Relaxed point defects in Rb2LaIO6 (R-3m)

Each is one defect in a periodic cell, named by the atoms that it adds and removes. Nearby atoms may have rearranged, and its site needn't be the most stable one. Unless it was free, the lattice is the bulk crystal's, which may come from another functional.

One La vacancy (I6La5O36Rb12, net moment 1 μB), relaxed in r2SCAN:
59
Lattice="-3.1751 -1.8331 -10.2118 -9.5252 -5.4994 0 9.5252 16.4982 0" pbc="T T T"
O -1.269 5.708 -10.162
O 4.617 12.309 -9.951
O 4.748 13.491 -9.408
O -1.716 3.214 -9.164
O 1.943 7.896 -9.195
O -1.993 8.426 -9.077
O -3.716 -0.595 -8.863
O -5.293 3.723 -8.733
O 0.567 4.557 -8.709
La -3.485 1.894 -8.362
Rb -7.286 -4.152 -8.274
La -0.062 7.084 -8.31
Rb -3.47 5.653 -7.775
Rb -6.395 -0.449 -7.732
O -4.622 1.098 -6.275
O -2.018 1.169 -6.285
O -3.375 3.383 -6.281
O -0.008 8.71 -6.252
Rb -0.379 3.693 -6.171
O 1.238 6.432 -6.212
O -1.363 6.498 -6.233
Rb 2.975 8.885 -6.178
Rb 6.653 14.825 -6.226
O 2.269 11.616 -5.668
O 4.718 12.593 -5.638
O -7.205 -2.224 -5.224
I -3.313 1.884 -5.125
I -0.042 7.247 -5.072
I 3.206 12.814 -4.663
Rb -0.173 10.877 -4.235
Rb -6.337 0.207 -3.984
O -3.287 0.401 -3.959
O -4.615 2.647 -3.981
O -2.011 2.669 -3.968
Rb -2.987 5.487 -4.028
O -0.083 5.768 -3.907
O 1.269 7.99 -3.914
O -1.325 8.053 -3.922
O -5.323 -2.734 -3.331
O 2.467 12.003 -3.148
Rb 0.076 3.466 -2.379
Rb 2.975 9.291 -2.272
Rb -3.009 -1.616 -2.24
La -3.303 2.088 -1.872
La 0.051 7.282 -1.798
O -3.956 4.437 -1.585
O 1.757 5.517 -1.546
O 0.293 9.805 -1.317
La -6.045 -3.448 -1.151
O -1.37 0.777 -1.132
O -5.33 1.089 -1.112
O -1.818 5.991 -1.148
O -8.231 -4.142 -0.623
O -5.862 -1.36 -0.172
O -2.045 3.491 -0.103
I -3.083 5.097 -0.053
O 5.326 12.157 -0.083
I 0.03 0.143 -0.044
I 2.809 5.855 -0.027

F in place of one O atom (FI6La6O35Rb12, charge -1), loosely relaxed in r2SCAN:
60
Lattice="-3.1751 -1.8331 -10.2118 -9.5252 -5.4994 0 -9.5252 5.4994 0" pbc="T T T"
I -3.217 -1.803 -10.177
O -7.594 -1.781 -10.138
O -16.228 0.122 -9.485
O -12.625 -5.628 -9.245
O -17.561 -2.457 -9.232
O -9.619 -0.333 -9.087
O -4.556 -2.421 -9.007
O -11.422 2.986 -9.028
O -9.548 -2.977 -8.743
F -13.998 -2.564 -8.686
La -6.682 -3.392 -8.416
Rb -6.044 0.303 -8.255
La -12.076 -3.577 -8.192
Rb -12.899 0.127 -8.168
La -9.578 1.796 -8.167
Rb -18.942 -0.253 -8.053
O -14.673 1.129 -6.411
O -13.828 -4.407 -6.311
O -7.752 -4.323 -6.344
O -6.43 -2.085 -6.329
O -12.469 -2.177 -6.19
O -8.182 1.086 -6.211
O -11.25 -4.474 -6.123
O -19.023 -2.174 -6.139
Rb -15.797 -1.851 -6.126
O -10.795 1.055 -6.103
Rb -12.709 3.653 -6.132
Rb -9.502 -1.762 -5.912
I -6.396 -3.636 -5.234
I -12.638 -3.698 -5.057
I -9.452 1.824 -5.005
Rb -6.31 -0.023 -4.245
O -5.075 -2.911 -4.082
O -15.936 0.35 -4.104
O -14.017 -2.935 -4.011
O -7.667 -2.884 -4.017
Rb -19.067 -0.032 -3.992
Rb -12.642 -0.02 -4.048
O -9.386 0.3 -3.864
O -3.241 0.269 -3.931
O -8.115 2.564 -3.897
O -11.419 -3.014 -3.817
O -10.709 2.552 -3.824
Rb -15.846 -1.614 -2.151
La -6.438 -3.604 -2.088
Rb -12.579 3.451 -2.055
La -13.02 -3.873 -1.872
Rb -9.829 -1.966 -1.875
La -9.308 1.67 -1.835
O -6.222 1.154 -1.5
O -14.043 0.653 -1.411
O -11.3 0.801 -1.285
O -10.912 -4.76 -1.081
O -12.832 -1.784 -1.065
O -6.247 -1.501 -1.15
O -17.751 0.687 -1.143
O -9.574 3.871 -0.9
O -8.239 -0.03 -0.096
I -12.841 0.078 -0.118
I -6.337 0.016 -0.024

F in place of one O atom (FI6La6O35Rb12, atomic moments summing to 0.9 μB), loosely relaxed in r2SCAN:
60
Lattice="-3.1751 -1.8331 -10.2118 -9.5252 -5.4994 0 -9.5252 5.4994 0" pbc="T T T"
I -12.699 3.665 -10.204
O -9.978 -0.189 -9.464
O -17.394 -2.573 -9.388
O -10.936 -2.676 -9.292
O -12.817 -5.764 -9.161
O -4.623 -2.603 -9.244
O -16.08 -0.253 -9.174
O -11.487 2.947 -8.969
O -14.749 -2.559 -8.914
O -8.339 -2.246 -8.822
Rb -6.183 -0.07 -8.426
La -12.761 -3.621 -8.251
La -9.573 1.796 -8.264
Rb -9.607 -5.522 -8.152
La -6.487 -3.619 -8.245
Rb -12.818 0.047 -8.12
F -8.011 0.799 -6.801
O -14.027 -4.4 -6.255
O -11.423 -4.426 -6.289
O -18.951 -2.188 -6.289
O -12.699 -2.152 -6.26
O -14.63 1.081 -6.293
O -10.839 1.065 -6.265
O -7.707 -4.375 -6.226
O -6.359 -2.144 -6.249
Rb -3.232 -1.808 -6.153
Rb -15.899 -1.827 -6.116
Rb -9.533 -1.81 -6.075
I -12.703 -3.668 -5.124
I -6.36 -3.649 -5.108
I -9.61 1.876 -5.002
Rb -6.346 0.011 -4.211
Rb -9.507 -5.486 -4.08
Rb -12.714 -0.009 -4.108
O -13.989 -2.896 -3.967
O -11.376 -2.932 -3.999
O -15.883 0.335 -3.977
O -3.19 0.323 -3.986
O -14.548 2.583 -3.988
O -10.877 2.69 -3.959
O -7.625 -2.883 -3.925
O -9.672 0.335 -3.788
O -8.215 2.609 -3.818
Rb -9.51 -1.91 -2.072
Rb -15.785 -1.786 -2.064
La -12.66 -3.668 -2.012
La -15.793 1.834 -1.968
Rb -12.602 3.658 -2.047
La -9.338 1.753 -1.857
O -7.506 0.345 -1.437
O -13.821 0.751 -1.328
O -10.762 -4.761 -1.204
O -12.505 -1.551 -1.045
O -17.614 0.773 -0.956
O -9.399 3.939 -1.032
O -4.913 0.808 -0.942
O -5.904 -1.683 -0.805
O -11.187 0.788 -0.834
I -12.703 0.017 -0.007
I -6.34 -0.021 -0.017

F in place of one O atom (FI6La6O35Rb12, charge +1), loosely relaxed in HSE06:
60
Lattice="-3.1751 -1.8331 -10.2118 -9.5252 -5.4994 0 -9.5252 5.4994 0" pbc="T T T"
O -8.161 -2.57 -9.17
O -15.988 -0.263 -9.24
O -11.307 2.925 -9.181
O -12.685 -5.797 -9.138
O -17.073 -2.612 -9.054
O -10.819 -2.607 -9.121
O -9.516 -0.287 -9.137
O -13.965 2.874 -9.102
F -14.432 -2.38 -8.976
La -12.566 -3.726 -8.174
La -6.333 -3.614 -8.24
La -9.526 1.825 -8.22
Rb -12.657 0.023 -8.066
Rb -19.006 -0.011 -8.031
Rb -6.334 0.001 -8.038
O -7.64 -4.394 -6.275
O -6.335 -2.161 -6.261
O -14.582 1.084 -6.264
O -10.812 1.101 -6.261
O -13.973 -4.387 -6.241
O -11.386 -4.407 -6.218
O -19.041 -2.161 -6.244
O -12.667 -2.161 -6.239
O -8.224 1.098 -6.239
Rb -15.879 -1.824 -6.056
Rb -9.506 -1.812 -6.112
Rb -3.172 -1.832 -6.11
I -6.349 -3.661 -5.129
I -12.693 -3.639 -5.085
I -9.525 1.843 -5.109
Rb -12.704 0.025 -4.177
Rb -9.525 -5.492 -4.098
Rb -6.344 0.015 -4.102
O -13.982 -2.885 -3.952
O -7.648 -2.898 -3.999
O -5.06 -2.92 -3.981
O -9.533 0.35 -3.972
O -15.897 0.351 -3.988
O -3.178 0.362 -3.956
O -10.824 2.583 -3.973
O -8.237 2.586 -3.96
O -11.401 -2.905 -3.943
Rb -15.926 -1.827 -2.167
Rb -9.522 -1.818 -2.181
Rb -3.182 -1.799 -2.19
La -12.69 -3.684 -1.963
La -6.427 -3.619 -2.026
La -9.51 1.85 -1.991
O -14.13 0.576 -1.173
O -8.233 -4.707 -1.116
O -6.343 -1.517 -1.085
O -11.42 0.766 -1.054
O -5.045 0.805 -1.102
O -9.514 3.962 -1.078
O -10.887 -4.763 -1.039
O -7.706 0.766 -1.05
O -12.494 -1.584 -0.862
I -12.796 0.048 -0.063
I -19.036 -0.004 -0.004
I -6.341 0.016 -0.007

F in place of one O atom (FI6La6O35Rb12, atomic moments summing to 0.9 μB), loosely relaxed in HSE06:
60
Lattice="-3.1751 -1.8331 -10.2118 -9.5252 -5.4994 0 -9.5252 5.4994 0" pbc="T T T"
I -9.545 -1.821 -10.206
I -12.709 3.651 -10.201
O -17.648 -2.332 -9.479
O -9.64 -0.147 -9.356
O -16.159 -0.026 -9.42
O -4.743 -2.434 -9.331
O -12.759 -5.749 -9.215
O -11.043 -2.399 -9.235
O -8.428 -2.462 -8.853
O -11.66 2.869 -8.869
F -14.62 -2.767 -8.471
La -9.632 1.883 -8.26
La -6.45 -3.549 -8.244
La -12.588 -3.722 -8.131
Rb -19.017 0 -8.077
Rb -12.764 -0.019 -8.065
Rb -6.329 0.064 -8.002
O -14.614 1.131 -6.294
O -8.245 1.125 -6.312
O -11.346 -4.415 -6.188
O -7.676 -4.392 -6.223
O -12.688 -2.201 -6.152
O -19.089 -2.15 -6.238
O -6.405 -2.131 -6.202
O -10.837 1.085 -6.231
O -13.928 -4.493 -6.138
Rb -9.524 -1.82 -6.055
Rb -12.7 3.646 -6.052
Rb -15.838 -1.846 -6.003
I -6.361 -3.656 -5.106
I -9.518 1.838 -5.124
I -12.658 -3.697 -5.024
Rb -12.681 -0.008 -4.162
Rb -19.026 -0.02 -4.087
Rb -6.333 -0.001 -4.085
O -5.062 -2.905 -3.982
O -15.86 0.334 -3.991
O -9.474 0.33 -4.005
O -8.206 2.587 -4.005
O -13.957 -2.992 -3.866
O -11.368 -2.93 -3.906
O -7.645 -2.938 -3.915
O -3.076 0.299 -3.902
O -10.791 2.555 -3.939
Rb -15.809 -1.854 -2.094
Rb -9.53 -1.813 -2.104
Rb -12.657 3.605 -2.107
La -6.382 -3.674 -1.981
La -9.438 1.806 -1.988
La -12.625 -3.75 -1.902
O -13.814 0.764 -1.553
O -10.59 -4.73 -1.309
O -7.494 0.657 -1.34
O -12.672 -1.626 -0.987
O -4.86 0.578 -0.952
O -9.464 3.881 -0.965
O -6.294 -1.662 -0.853
O -17.511 0.59 -0.868
O -11.18 0.682 -0.95
I -12.853 0.107 -0.155

F in place of one O atom (FI6La6O35Rb12, charge -1), loosely relaxed in HSE06:
60
Lattice="-3.1751 -1.8331 -10.2118 -9.5252 -5.4994 0 -9.5252 5.4994 0" pbc="T T T"
I -3.207 -1.805 -10.179
O -7.608 -1.788 -10.143
O -16.233 0.11 -9.487
O -17.572 -2.448 -9.25
O -12.616 -5.644 -9.246
O -9.607 -0.339 -9.089
O -4.545 -2.425 -9.022
O -11.425 2.986 -9.029
O -9.554 -2.972 -8.755
F -13.995 -2.57 -8.667
La -6.666 -3.403 -8.43
La -12.089 -3.592 -8.194
Rb -6.024 0.291 -8.226
La -9.578 1.793 -8.185
Rb -12.893 0.121 -8.13
Rb -18.923 -0.249 -8.028
O -14.678 1.131 -6.404
O -13.816 -4.41 -6.298
O -7.735 -4.32 -6.347
O -6.431 -2.099 -6.328
O -12.461 -2.198 -6.18
O -8.189 1.096 -6.211
O -11.259 -4.473 -6.118
O -19.024 -2.185 -6.144
Rb -15.788 -1.849 -6.094
O -10.785 1.061 -6.105
Rb -12.712 3.654 -6.124
Rb -9.496 -1.761 -5.908
I -6.396 -3.634 -5.235
I -12.632 -3.705 -5.05
I -9.454 1.825 -5.013
Rb -6.311 -0.019 -4.244
O -5.087 -2.915 -4.088
Rb -12.646 -0.023 -4.056
O -15.936 0.366 -4.105
O -13.995 -2.942 -4.009
O -7.66 -2.892 -4.023
Rb -19.069 -0.034 -4.003
O -9.392 0.316 -3.871
O -3.237 0.281 -3.924
O -8.137 2.559 -3.899
O -11.421 -3.02 -3.816
O -10.709 2.546 -3.839
Rb -15.848 -1.628 -2.176
La -6.443 -3.591 -2.087
Rb -12.577 3.452 -2.083
La -12.995 -3.853 -1.861
Rb -9.837 -1.961 -1.897
La -9.349 1.68 -1.837
O -6.229 1.151 -1.49
O -14.05 0.66 -1.418
O -11.326 0.803 -1.276
O -10.891 -4.76 -1.079
O -12.841 -1.762 -1.061
O -6.264 -1.494 -1.146
O -17.743 0.689 -1.134
O -9.563 3.881 -0.9
O -8.232 -0.021 -0.093
I -12.867 0.088 -0.13
I -6.341 0.018 -0.026

One O vacancy (I6La6O35Rb12), relaxed in r2SCAN:
59
Lattice="-3.1751 -1.8331 -10.2118 -9.5252 -5.4994 0 9.5252 16.4982 0" pbc="T T T"
I -9.517 -1.848 -10.173
I 3.17 9.17 -10.202
O 1.241 9.116 -10.098
O -3.358 -0.06 -9.402
O 0.007 5.378 -9.36
O -4.67 -2.388 -9.147
O -1.422 3.049 -9.084
O 3.183 10.682 -9.047
O -8.272 -2.469 -8.88
O -2.011 8.638 -8.879
O -6.172 2.521 -8.727
La -3.547 2.079 -8.431
La 0 7.596 -8.426
Rb -9.722 -5.246 -8.147
La -6.376 -3.678 -8.149
Rb -6.426 -0.195 -8.113
Rb -3.062 5.67 -8.115
O -0.925 6.409 -6.55
O 0.414 8.715 -6.47
O -2.054 1.131 -6.448
O -3.357 3.386 -6.361
O -4.66 1.128 -6.349
Rb -3.24 -1.757 -6.195
O 4.522 12.156 -6.191
O -6.368 -2.121 -6.1
Rb -0.113 3.553 -6.104
O 1.917 12.076 -6.095
Rb 3.198 9.324 -5.987
I -3.3 1.837 -5.238
I 0.158 7.225 -5.087
I 3.236 12.859 -4.968
O -1.318 8.058 -4.338
Rb -3.1 5.474 -4.235
O -3.255 0.319 -4.11
O -1.958 2.579 -4.115
Rb 0.087 10.923 -4.09
O -4.558 2.565 -4.011
Rb -6.28 -0.112 -3.863
O 4.573 13.607 -3.856
O -7.55 -2.969 -3.761
O 3.345 11.317 -3.842
O -0.205 5.741 -3.716
O 1.179 8.138 -3.604
Rb -2.99 -1.694 -2.297
La -3.171 1.847 -2.069
Rb 0.165 3.43 -2.037
Rb 3.126 9.004 -2.049
La -0.087 7.13 -1.898
La 3.523 12.624 -1.773
O 6.153 12.152 -1.465
O -1.254 0.648 -1.348
O 1.933 6.088 -1.238
O -4.907 0.58 -1.077
O -3.207 3.982 -1.135
O 1.432 11.656 -1.036
O -6.251 -1.739 -0.801
O 0.021 9.33 -0.817
O -1.262 5.566 -0.093
I -0.046 0.049 -0.018
